Relaxed point defects in Bi2Ga3La3O12 (P1)

Each is one defect in a periodic cell, named by the atoms that it adds and removes. Nearby atoms may have rearranged, and its site needn't be the most stable one. Unless it was free, the lattice is the bulk crystal's, which may come from another functional.

One Ga vacancy (Bi8Ga11La12O48, net moment 1 μB), relaxed in r2SCAN:
79
Lattice="11.0225 -0.0112 0.0427 5.485 -5.9121 -8.0166 16.5022 6.2358 -8.2164" pbc="T T T"
Bi 30.186 0.32 -16.017
O 24.19 0.348 -14.214
O 18.749 -0.033 -13.862
Bi 22.037 1.023 -13.884
Bi 27.457 0.821 -13.507
O 20.364 2.377 -12.648
O 20.948 -0.947 -12.501
O 26.033 2.33 -12.51
O 26.588 -0.966 -12.37
Ga 21.863 -2.634 -12.096
Ga 16.537 -2.517 -12.085
Ga 19.232 -0.052 -11.993
O 22.87 1.701 -11.993
O 23.553 -1.928 -11.771
O 17.649 1.13 -11.72
O 18.249 -1.67 -11.626
La 22.375 -0.149 -10.448
O 19.95 0.451 -10.294
La 18.999 2.793 -10.267
La 24.805 2.767 -10.297
O 27.134 3.446 -10.291
La 13.739 -3.248 -10.192
O 21.347 -2.503 -10.166
O 21.317 3.553 -10.204
La 19.064 -3.245 -10.096
O 16.148 -2.669 -10.127
O 14.125 0.366 -10.091
La 16.45 -0.177 -10.011
O 22.96 1.548 -8.786
O 11.978 -4.326 -8.695
O 17.55 1.609 -8.676
O 12.518 -1.623 -8.631
O 23.463 4.283 -8.563
O 18.099 4.482 -8.585
O 17.598 -4.668 -8.507
Ga 10.913 -2.8 -8.38
O 18.067 -1.697 -8.444
Ga 21.933 3.147 -8.402
Ga 16.486 -2.792 -8.058
Ga 16.55 3.156 -8.062
Bi 8.229 -5.878 -7.999
Bi 13.653 0.212 -8.009
Bi 19.449 0.151 -7.982
O 9.241 -4.009 -7.878
O 14.896 -3.888 -7.866
O 14.826 2.164 -7.929
O 15.397 4.814 -7.935
O 15.38 -1.129 -7.778
O 20.932 5.167 -7.827
O 20.417 2.395 -7.633
O 9.886 -1.473 -7.524
O 5.953 -3.085 -6.192
O 17.027 2.934 -6.146
La 13.95 3.498 -6.118
La 8.345 -2.691 -6.038
La 13.881 -2.568 -6.036
La 19.392 3.777 -5.869
O 7.724 -0.261 -5.83
O 13.25 -0.154 -5.772
O 11.749 2.828 -5.794
O 11.674 -3.202 -5.707
Bi 16.552 0.6 -5.606
Bi 10.995 0.778 -5.516
O 15.036 2.004 -4.461
O 9.545 2.135 -4.412
O 9.883 -1.032 -4.25
O 15.442 -1.04 -4.264
Ga 10.959 -2.629 -4.03
Ga 8.107 -0.258 -3.946
Ga 13.69 -0.196 -3.881
Ga 5.366 -2.821 -3.835
O 6.612 1.027 -3.793
O 7.062 -1.856 -3.557
O 12.148 1.006 -3.634
O 12.648 -1.764 -3.52
O 3.252 0.21 -2.113
O 8.606 0.166 -2.144
La 10.962 -0.408 -1.886
La 5.612 -0.312 -1.935
